Relaxed structures: amorphous Sr0.7Zr0.3O1.3 on GaN

The learned potential PET-MAD made the insulator by melting and quenching. DFT then relaxed each cell, the stacks only partly.

A periodic stack with two interfaces, and hydrogen caps where the channel is cut (Ga120H18N120O69Sr32Zr14), relaxed in r2SCAN:
373
Lattice="9.5674 5.5237 0 -9.5674 5.5237 0 0 0 51.469" pbc="T T T"
Ga -1.579 2.711 0.008
Ga 1.621 2.82 0.011
Ga -1.589 8.324 0.006
Ga 9.545 5.519 0.077
N 4.752 4.567 0.543
Ga 1.588 8.261 0.541
N 3.194 1.864 0.611
N 1.586 4.645 0.642
N -4.789 4.683 0.609
N -3.154 7.36 0.592
N 6.337 7.368 0.599
N 0.047 1.843 0.662
N -1.577 4.564 0.656
N 7.958 4.613 0.692
N -0.023 7.332 0.668
N 3.222 7.375 0.691
N 1.587 10.121 0.709
Ga 4.781 4.585 2.521
Ga -3.198 7.362 2.544
Ga 0.007 1.852 2.596
Ga 3.199 1.854 2.556
Ga -4.78 4.618 2.559
Ga -1.599 4.596 2.583
Ga 1.593 4.609 2.582
Ga 7.964 4.605 2.608
Ga -0.039 7.34 2.647
Ga 3.231 7.345 2.645
Ga 6.373 7.363 2.557
Ga -7.97 4.639 2.664
N 0 0 3.237
N -4.784 2.762 3.237
N -1.595 2.762 3.237
N 1.595 2.762 3.237
N 4.784 2.762 3.237
N -6.378 5.524 3.237
N -3.189 5.524 3.237
N 0 5.524 3.237
N 3.189 5.524 3.237
N 6.378 5.524 3.237
N -1.595 8.286 3.237
N 1.595 8.286 3.237
Ga 0 0 5.194
Ga -4.784 2.762 5.194
Ga -1.595 2.762 5.194
Ga 1.595 2.762 5.194
Ga 4.784 2.762 5.194
Ga -6.378 5.524 5.194
Ga -3.189 5.524 5.194
Ga 0 5.524 5.194
Ga 3.189 5.524 5.194
Ga 6.378 5.524 5.194
Ga -1.595 8.286 5.194
Ga 1.595 8.286 5.194
N -3.189 1.841 5.835
N 0 1.841 5.835
N 3.189 1.841 5.835
N -7.973 4.603 5.835
N -4.784 4.603 5.835
N -1.595 4.603 5.835
N 1.595 4.603 5.835
N 4.784 4.603 5.835
N 7.973 4.603 5.835
N -3.189 7.365 5.835
N 0 7.365 5.835
N 3.189 7.365 5.835
Ga -3.189 1.841 7.792
Ga 0 1.841 7.792
Ga 3.189 1.841 7.792
Ga -7.973 4.603 7.792
Ga -4.784 4.603 7.792
Ga -1.595 4.603 7.792
Ga 1.595 4.603 7.792
Ga 4.784 4.603 7.792
Ga 7.973 4.603 7.792
Ga -3.189 7.365 7.792
Ga 0 7.365 7.792
Ga 3.189 7.365 7.792
N 0 0 8.432
N -4.784 2.762 8.432
N -1.595 2.762 8.432
N 1.595 2.762 8.432
N 4.784 2.762 8.432
N -6.378 5.524 8.432
N -3.189 5.524 8.432
N 0 5.524 8.432
N 3.189 5.524 8.432
N 6.378 5.524 8.432
N -1.595 8.286 8.432
N 1.595 8.286 8.432
Ga 0 0 10.389
Ga -4.784 2.762 10.389
Ga -1.595 2.762 10.389
Ga 1.595 2.762 10.389
Ga 4.784 2.762 10.389
Ga -6.378 5.524 10.389
Ga -3.189 5.524 10.389
Ga 0 5.524 10.389
Ga 3.189 5.524 10.389
Ga 6.378 5.524 10.389
Ga -1.595 8.286 10.389
Ga 1.595 8.286 10.389
N -3.189 1.841 11.029
N 0 1.841 11.029
N 3.189 1.841 11.029
N -7.973 4.603 11.029
N -4.784 4.603 11.029
N -1.595 4.603 11.029
N 1.595 4.603 11.029
N 4.784 4.603 11.029
N 7.973 4.603 11.029
N -3.189 7.365 11.029
N 0 7.365 11.029
N 3.189 7.365 11.029
H -3.189 1.841 12.049
H 0 1.841 12.049
H 3.189 1.841 12.049
H -7.973 4.603 12.049
H -1.595 4.603 12.049
H 4.784 4.603 12.049
H -3.189 7.365 12.049
H 0 7.365 12.049
H 3.189 7.365 12.049
H -3.189 1.841 16.009
H 0 1.841 16.009
H 3.189 1.841 16.009
H -7.973 4.603 16.009
H -1.595 4.603 16.009
H 4.784 4.603 16.009
H -3.189 7.365 16.009
H 0 7.365 16.009
H 3.189 7.365 16.009
N -3.189 1.841 17.029
N 0 1.841 17.029
N 3.189 1.841 17.029
N -7.973 4.603 17.029
N -4.784 4.603 17.029
N -1.595 4.603 17.029
N 1.595 4.603 17.029
N 4.784 4.603 17.029
N 7.973 4.603 17.029
N -3.189 7.365 17.029
N 0 7.365 17.029
N 3.189 7.365 17.029
Ga 0 0 17.669
Ga -4.784 2.762 17.669
Ga -1.595 2.762 17.669
Ga 1.595 2.762 17.669
Ga 4.784 2.762 17.669
Ga -6.378 5.524 17.669
Ga -3.189 5.524 17.669
Ga 0 5.524 17.669
Ga 3.189 5.524 17.669
Ga 6.378 5.524 17.669
Ga -1.595 8.286 17.669
Ga 1.595 8.286 17.669
N 0 0 19.626
N -4.784 2.762 19.626
N -1.595 2.762 19.626
N 1.595 2.762 19.626
N 4.784 2.762 19.626
N -6.378 5.524 19.626
N -3.189 5.524 19.626
N 0 5.524 19.626
N 3.189 5.524 19.626
N 6.378 5.524 19.626
N -1.595 8.286 19.626
N 1.595 8.286 19.626
Ga -3.189 1.841 20.266
Ga 0 1.841 20.266
Ga 3.189 1.841 20.266
Ga -7.973 4.603 20.266
Ga -4.784 4.603 20.266
Ga -1.595 4.603 20.266
Ga 1.595 4.603 20.266
Ga 4.784 4.603 20.266
Ga 7.973 4.603 20.266
Ga -3.189 7.365 20.266
Ga 0 7.365 20.266
Ga 3.189 7.365 20.266
N -3.189 1.841 22.223
N 0 1.841 22.223
N 3.189 1.841 22.223
N -7.973 4.603 22.223
N -4.784 4.603 22.223
N -1.595 4.603 22.223
N 1.595 4.603 22.223
N 4.784 4.603 22.223
N 7.973 4.603 22.223
N -3.189 7.365 22.223
N 0 7.365 22.223
N 3.189 7.365 22.223
Ga 0 0 22.863
Ga -4.784 2.762 22.863
Ga -1.595 2.762 22.863
Ga 1.595 2.762 22.863
Ga 4.784 2.762 22.863
Ga -6.378 5.524 22.863
Ga -3.189 5.524 22.863
Ga 0 5.524 22.863
Ga 3.189 5.524 22.863
Ga 6.378 5.524 22.863
Ga -1.595 8.286 22.863
Ga 1.595 8.286 22.863
N 0 0 24.82
N -4.784 2.762 24.82
N -1.595 2.762 24.82
N 1.595 2.762 24.82
N 4.784 2.762 24.82
N -6.378 5.524 24.82
N -3.189 5.524 24.82
N 0 5.524 24.82
N 3.189 5.524 24.82
N 6.378 5.524 24.82
N -1.595 8.286 24.82
N 1.595 8.286 24.82
Ga -0.029 1.815 25.436
Ga 7.969 4.631 25.45
Ga -3.209 7.347 25.445
Ga -6.342 7.358 25.434
Ga 0.032 7.357 25.436
Ga -3.167 1.84 25.498
Ga -7.972 4.606 25.516
Ga -4.792 4.619 25.468
Ga -1.594 4.609 25.524
Ga 4.783 4.604 25.524
Ga 1.58 4.651 25.459
Ga 3.181 7.348 25.472
N 0.005 1.781 27.381
N 3.247 1.909 27.387
N -7.953 4.622 27.443
N -4.84 4.624 27.429
N 7.949 4.62 27.401
N 1.494 4.655 27.43
N -3.177 7.325 27.398
N 3.217 7.295 27.426
N 0.064 7.408 27.369
N -3.134 1.882 27.497
N -1.611 4.628 27.455
N 4.782 4.608 27.457
Ga 1.584 2.778 27.556
Ga -1.57 8.278 27.636
Ga -4.789 2.766 27.801
Ga -6.414 5.603 28.143
Ga 1.656 8.303 28.149
Ga -1.485 2.814 28.189
Ga -3.213 5.49 28.165
Ga 3.154 5.455 28.188
Ga 6.364 5.53 28.186
Ga -0.108 5.638 28.242
Ga -4.705 8.316 28.178
Ga -0.002 10.993 28.182
O -0.889 2.912 29.893
O 2.873 4.966 29.909
O -3.537 5.332 29.926
O -6.519 6.149 29.885
O -0.477 6.227 29.925
O -4.284 8.165 29.945
O 1.979 8.22 29.885
O 6.371 5.527 29.967
O -0.14 10.783 29.952
Sr 1.663 2.958 30.591
Sr -1.781 8.29 30.97
Zr -4.8 6.448 31.208
Sr -7.81 4.568 31.263
Sr -1.629 1.099 31.381
Sr -1.624 4.663 31.534
Sr 4.732 4.74 31.458
Sr 1.578 6.477 31.523
O 3.693 2.398 32.298
O -5.523 4.762 32.271
O -3.119 6.75 32.327
O 0.813 4.139 32.358
O 3.869 6.869 32.446
O -2.888 2.833 32.566
O 0.208 8.491 32.618
Zr -4.778 2.994 32.994
O 7.161 4.339 32.972
O 0.413 0.41 33.128
Zr -0.582 9.866 33.743
Sr 1.747 2.466 33.83
Sr -4.068 7.879 34.225
O -5.109 3.24 34.924
O -6.138 7.324 35.429
Sr -6.705 4.944 35.573
O -0.311 9.758 35.755
O -3.081 8.442 36.561
Sr 4.833 7.27 36.76
Zr -1.77 9.797 37.149
O 7.041 6.051 37.428
Sr 4.002 2.942 37.482
O 3.7 5.372 37.588
O -6.586 4.27 37.728
Sr -2.314 6.682 38.483
O -1.062 8.951 38.836
Sr 1.529 8.513 39.004
O -4.349 7.301 39.228
O 4.696 7.535 39.19
Sr -2.382 2.209 39.275
O -2.676 4.559 39.466
Zr 3.841 5.7 39.532
Sr -5.198 4.696 39.566
O 3.225 3.6 39.774
O 2.125 6.258 40.439
O 5.346 4.862 40.712
Zr 4.737 2.764 40.94
O 2.227 9.465 41.02
Sr 7.729 4.593 41.093
O 0.321 1.549 41.229
Sr 1.421 3.903 41.318
O -2.535 1.705 41.516
O -4.854 6.196 41.692
Sr -2.82 4.454 41.952
Sr -7.311 5.998 42.212
O -3.192 8.381 42.316
Sr 1.999 7.63 42.44
O 3.382 2.814 42.576
O -0.604 3.949 42.568
Zr -0.885 1.91 42.778
Sr 5.597 6.134 43.101
O 7.947 5.425 43.525
Zr -4.467 6.979 43.66
O -2.878 5.877 44.04
O -2.577 2.704 44.087
O 3.707 7.34 44.213
O 0.582 1.677 44.309
O -5.897 5.698 44.353
O 1.454 5.472 44.533
O 0.926 8.361 44.646
Sr -1.856 8.798 44.642
Sr -0.88 4.785 44.88
Sr 2.466 3.223 44.965
O -4.42 8.409 45.105
Sr -4.504 3.707 45.162
Sr -7.942 5.156 45.53
Zr 2.155 7.06 45.547
Sr -1.528 1.45 45.836
O 3.138 8.593 46.771
O 3.054 4.964 46.964
O 6.698 5.372 47.01
O -1.993 5.733 47.096
O -1.387 8.645 47.11
O -3.041 3.064 47.169
O -6.918 6.858 47.182
O 0.005 0.265 47.303
Sr 5.015 3.513 47.403
O 0.101 3.679 47.355
O 0.923 6.751 47.464
Sr 5.052 6.837 48.178
Zr -0.993 7 48.169
Zr 1.608 4.854 48.33
Zr -1.756 3.945 48.356
Zr 8.061 4.762 48.396
Sr -4.885 5.599 48.367
Zr 1.316 1.267 48.593
Sr 2.159 8.587 48.877
O -4.661 7.799 49.481
O -5.159 3.103 49.644
O 1.671 3.056 49.606
O -2.832 5.276 49.6
O 6.477 5.314 49.619
O -0.094 5.534 49.566
O -6.906 5.565 49.644
O 2.883 5.886 49.625
O -1.441 2.52 49.677
O -1.232 8.44 49.667
O 0.022 10.958 49.735
Ga -4.757 8.22 51.237
Ga -4.797 2.85 51.398
Ga -3.129 5.513 51.402
Ga -0.025 5.49 51.435
Ga 6.369 5.503 51.427
Ga -6.425 5.558 51.449
Ga 3.172 5.553 51.414

A periodic stack with two interfaces, and hydrogen caps where the channel is cut (Ga120H18N120O69Sr32Zr14), relaxed in r2SCAN:
373
Lattice="9.5674 5.5237 0 -9.5674 5.5237 0 0 0 49.8533" pbc="T T T"
Ga -1.613 8.285 0.013
N 3.178 1.846 0.531
Ga -1.611 2.774 0.473
N 4.811 4.625 0.537
Ga 1.593 8.292 0.531
N -0.017 1.797 0.642
N -4.734 4.622 0.636
N -1.587 4.641 0.641
N 1.623 4.593 0.609
N -3.234 7.355 0.558
N -1.59 10.121 0.638
N -7.964 4.628 0.69
N -0.011 7.357 0.717
N 3.219 7.39 0.699
N 6.348 7.367 0.671
Ga 3.199 1.852 2.509
Ga 4.793 4.594 2.508
Ga -3.215 7.364 2.522
Ga 0.029 1.822 2.61
Ga -7.971 4.644 2.64
Ga -4.773 4.611 2.561
Ga -1.603 4.642 2.621
Ga 1.606 4.597 2.55
Ga 7.97 4.607 2.561
Ga 3.221 7.347 2.645
Ga 6.348 7.343 2.626
Ga -0.031 7.353 2.659
N 0 0 3.237
N -4.784 2.762 3.237
N -1.595 2.762 3.237
N 1.595 2.762 3.237
N 4.784 2.762 3.237
N -6.378 5.524 3.237
N -3.189 5.524 3.237
N 0 5.524 3.237
N 3.189 5.524 3.237
N 6.378 5.524 3.237
N -1.595 8.286 3.237
N 1.595 8.286 3.237
Ga 0 0 5.194
Ga -4.784 2.762 5.194
Ga -1.595 2.762 5.194
Ga 1.595 2.762 5.194
Ga 4.784 2.762 5.194
Ga -6.378 5.524 5.194
Ga -3.189 5.524 5.194
Ga 0 5.524 5.194
Ga 3.189 5.524 5.194
Ga 6.378 5.524 5.194
Ga -1.595 8.286 5.194
Ga 1.595 8.286 5.194
N -3.189 1.841 5.835
N 0 1.841 5.835
N 3.189 1.841 5.835
N -7.973 4.603 5.835
N -4.784 4.603 5.835
N -1.595 4.603 5.835
N 1.595 4.603 5.835
N 4.784 4.603 5.835
N 7.973 4.603 5.835
N -3.189 7.365 5.835
N 0 7.365 5.835
N 3.189 7.365 5.835
Ga -3.189 1.841 7.791
Ga 0 1.841 7.791
Ga 3.189 1.841 7.791
Ga -7.973 4.603 7.791
Ga -4.784 4.603 7.791
Ga -1.595 4.603 7.791
Ga 1.595 4.603 7.791
Ga 4.784 4.603 7.791
Ga 7.973 4.603 7.791
Ga -3.189 7.365 7.791
Ga 0 7.365 7.791
Ga 3.189 7.365 7.791
N 0 0 8.432
N -4.784 2.762 8.432
N -1.595 2.762 8.432
N 1.595 2.762 8.432
N 4.784 2.762 8.432
N -6.378 5.524 8.432
N -3.189 5.524 8.432
N 0 5.524 8.432
N 3.189 5.524 8.432
N 6.378 5.524 8.432
N -1.595 8.286 8.432
N 1.595 8.286 8.432
Ga 0 0 10.389
Ga -4.784 2.762 10.389
Ga -1.595 2.762 10.389
Ga 1.595 2.762 10.389
Ga 4.784 2.762 10.389
Ga -6.378 5.524 10.389
Ga -3.189 5.524 10.389
Ga 0 5.524 10.389
Ga 3.189 5.524 10.389
Ga 6.378 5.524 10.389
Ga -1.595 8.286 10.389
Ga 1.595 8.286 10.389
N -3.189 1.841 11.029
N 0 1.841 11.029
N 3.189 1.841 11.029
N -7.973 4.603 11.029
N -4.784 4.603 11.029
N -1.595 4.603 11.029
N 1.595 4.603 11.029
N 4.784 4.603 11.029
N 7.973 4.603 11.029
N -3.189 7.365 11.029
N 0 7.365 11.029
N 3.189 7.365 11.029
H -3.189 1.841 12.049
H 0 1.841 12.049
H 3.189 1.841 12.049
H -7.973 4.603 12.049
H -1.595 4.603 12.049
H 4.784 4.603 12.049
H -3.189 7.365 12.049
H 0 7.365 12.049
H 3.189 7.365 12.049
H -3.189 1.841 16.009
H 0 1.841 16.009
H 3.189 1.841 16.009
H -7.973 4.603 16.009
H -1.595 4.603 16.009
H 4.784 4.603 16.009
H -3.189 7.365 16.009
H 0 7.365 16.009
H 3.189 7.365 16.009
N -3.189 1.841 17.029
N 0 1.841 17.029
N 3.189 1.841 17.029
N -7.973 4.603 17.029
N -4.784 4.603 17.029
N -1.595 4.603 17.029
N 1.595 4.603 17.029
N 4.784 4.603 17.029
N 7.973 4.603 17.029
N -3.189 7.365 17.029
N 0 7.365 17.029
N 3.189 7.365 17.029
Ga 0 0 17.669
Ga -4.784 2.762 17.669
Ga -1.595 2.762 17.669
Ga 1.595 2.762 17.669
Ga 4.784 2.762 17.669
Ga -6.378 5.524 17.669
Ga -3.189 5.524 17.669
Ga 0 5.524 17.669
Ga 3.189 5.524 17.669
Ga 6.378 5.524 17.669
Ga -1.595 8.286 17.669
Ga 1.595 8.286 17.669
N 0 0 19.626
N -4.784 2.762 19.626
N -1.595 2.762 19.626
N 1.595 2.762 19.626
N 4.784 2.762 19.626
N -6.378 5.524 19.626
N -3.189 5.524 19.626
N 0 5.524 19.626
N 3.189 5.524 19.626
N 6.378 5.524 19.626
N -1.595 8.286 19.626
N 1.595 8.286 19.626
Ga -3.189 1.841 20.266
Ga 0 1.841 20.266
Ga 3.189 1.841 20.266
Ga -7.973 4.603 20.266
Ga -4.784 4.603 20.266
Ga -1.595 4.603 20.266
Ga 1.595 4.603 20.266
Ga 4.784 4.603 20.266
Ga 7.973 4.603 20.266
Ga -3.189 7.365 20.266
Ga 0 7.365 20.266
Ga 3.189 7.365 20.266
N -3.189 1.841 22.223
N 0 1.841 22.223
N 3.189 1.841 22.223
N -7.973 4.603 22.223
N -4.784 4.603 22.223
N -1.595 4.603 22.223
N 1.595 4.603 22.223
N 4.784 4.603 22.223
N 7.973 4.603 22.223
N -3.189 7.365 22.223
N 0 7.365 22.223
N 3.189 7.365 22.223
Ga 0 0 22.863
Ga -4.784 2.762 22.863
Ga -1.595 2.762 22.863
Ga 1.595 2.762 22.863
Ga 4.784 2.762 22.863
Ga -6.378 5.524 22.863
Ga -3.189 5.524 22.863
Ga 0 5.524 22.863
Ga 3.189 5.524 22.863
Ga 6.378 5.524 22.863
Ga -1.595 8.286 22.863
Ga 1.595 8.286 22.863
N 0 0 24.82
N -4.784 2.762 24.82
N -1.595 2.762 24.82
N 1.595 2.762 24.82
N 4.784 2.762 24.82
N -6.378 5.524 24.82
N -3.189 5.524 24.82
N 0 5.524 24.82
N 3.189 5.524 24.82
N 6.378 5.524 24.82
N -1.595 8.286 24.82
N 1.595 8.286 24.82
Ga -4.808 4.595 25.444
Ga -1.578 4.595 25.42
Ga 1.615 4.622 25.434
Ga 3.185 7.336 25.409
Ga -3.195 7.388 25.4
Ga -0.034 1.834 25.483
Ga -7.974 4.617 25.526
Ga 4.784 4.623 25.512
Ga -6.356 7.354 25.479
Ga 0.03 7.372 25.494
Ga 6.365 7.364 25.519
Ga -1.608 10.116 25.537
N 3.19 7.206 27.274
N -3.218 7.369 27.328
N -4.805 4.615 27.421
N 1.636 4.577 27.363
N 4.812 4.627 27.44
N -1.577 4.652 27.358
N -3.249 1.885 27.49
N -0.096 1.869 27.504
N -7.969 4.665 27.5
N -6.363 7.364 27.472
N 0.14 7.374 27.478
N -1.627 10.033 27.529
Ga 1.567 2.748 27.741
Ga -3.2 5.535 27.689
Ga 0.084 5.502 28.032
Ga -1.567 8.096 28.035
Ga 4.61 8.265 28.011
Ga 4.811 2.818 28.086
Ga 1.838 8.322 28.051
Ga -1.715 2.885 28.193
Ga 3.208 5.468 28.222
Ga 9.511 5.506 28.201
Ga 6.355 5.554 28.206
Ga -6.355 5.511 28.305
O 3.259 8.707 29.33
O 0.055 4.956 29.75
O -1.687 7.198 29.712
O -2.212 3.348 29.938
O -4.344 8.49 29.856
O 3.13 5.33 30.001
O 9.321 5.6 29.989
O 6.481 5.804 30.023
O -6.082 5.972 30.068
Zr -1.596 5.459 30.797
Sr -1.965 9.319 30.928
Sr -5.175 3.758 31.328
Zr -4.839 7.271 31.338
Zr -1.95 1.587 31.35
Sr 1.493 4.208 31.549
O -3.561 5.602 31.562
Sr -8.205 6.05 31.68
Sr 4.666 5.34 31.946
O -0.31 2.494 32.069
O 3.056 2.298 32.22
O 5.941 7.613 32.323
O -0.734 5.917 32.461
O 8.004 5.516 32.558
O -3.614 8.352 32.601
O -7.057 4.239 32.778
O 2.622 5.196 33.322
Sr -2.747 6.187 33.984
Sr 1.517 6.983 34.139
Sr 3.817 3.165 34.528
O -5.112 5.99 34.547
Sr -0.332 1.99 34.575
Sr 7.335 4.352 34.562
Zr -6.699 4.793 34.66
O 5.192 5.112 34.666
Sr 5.492 7.48 34.77
O -8.328 5.803 35.09
O 3.24 8.366 35.084
O 7.475 6.547 35.875
O -3.05 7.743 35.962
O -2.796 4.907 36.138
O 0.314 3.077 36.578
Zr -4.479 6.166 36.692
O 1.342 7.159 36.654
O -6.189 4.753 36.99
O -5.857 7.636 36.956
Sr 5.576 5.217 37.11
O 4.885 7.523 37.296
Zr 3.042 8.205 37.279
Sr 1.471 1.176 37.485
Sr -2.014 2.837 37.525
Sr 1.459 4.929 37.601
Sr -1.478 6.587 37.604
O 3.602 4.872 38.374
O -3.734 6.2 38.547
Sr 4.655 2.86 39.181
O -0.573 1.758 39.304
O 2.802 8.23 39.31
O 6.448 4.899 39.421
O -0.06 5.72 39.378
Sr -5.057 4.487 40.006
Sr 4.251 6.232 40.14
Zr 7.956 5.88 40.265
O -3.393 2.402 40.38
O -6.007 6.612 40.512
Sr 0.672 7.798 40.718
O -0.332 10.01 40.765
Sr -0.041 3.925 40.932
O 3.837 3.884 41.415
Zr 3.341 2.107 42.123
Zr -3.292 2.444 42.318
O 7.492 6.183 42.252
O 1.369 1.998 42.492
O -4.786 4.032 42.569
O -1.804 3.73 42.69
O 1.037 5.378 42.863
O 4.562 6.933 42.882
O -1.076 7.595 42.905
Sr -2.93 9.221 42.909
Sr -9.206 5.35 43.008
O 1.67 8.534 43.034
O -4.613 7.565 43.33
Sr 3.371 5.013 43.593
Sr -3.122 5.644 43.795
Zr 3.523 8.504 43.938
Zr 0.439 6.968 44.002
Sr 0.084 3.254 44.11
O 5.581 4.463 45.04
O 2.636 6.835 45.065
O -0.268 1.014 45.216
O 2.855 3.12 45.205
O -4.144 3.193 45.255
O -0.591 5.38 45.269
O -6.64 4.092 45.547
O -2.729 7.544 45.566
O -4.996 6.168 45.701
O -0.006 7.924 45.812
Zr -4.74 8.187 45.75
Sr -7.561 6.378 46.405
Sr -1.566 9.839 46.396
Sr 4.949 6.429 46.482
Zr -4.784 4.477 46.722
Sr 1.702 4.682 46.732
Zr -1.419 6.583 46.77
Sr -1.055 1.913 47.25
Sr 1.909 8.208 47.159
O 4.656 2.926 47.772
O -3.044 5.359 47.823
O 0.148 10.912 47.946
O 1.136 2.719 47.962
O -4.749 2.821 48.011
O 6.77 5.869 47.964
O 3.086 6.004 48.026
O -6.334 5.073 48.051
O -0.028 5.71 48.06
O -1.474 8.156 48.09
Ga 4.764 2.791 49.599
Ga 1.554 2.748 49.729
Ga -3.182 5.525 49.693
Ga 6.431 5.54 49.717
Ga 0.002 10.972 49.737
Ga -4.782 2.798 49.815
Ga -6.348 5.495 49.806
Ga 0.042 5.533 49.846
Ga 3.207 5.566 49.768
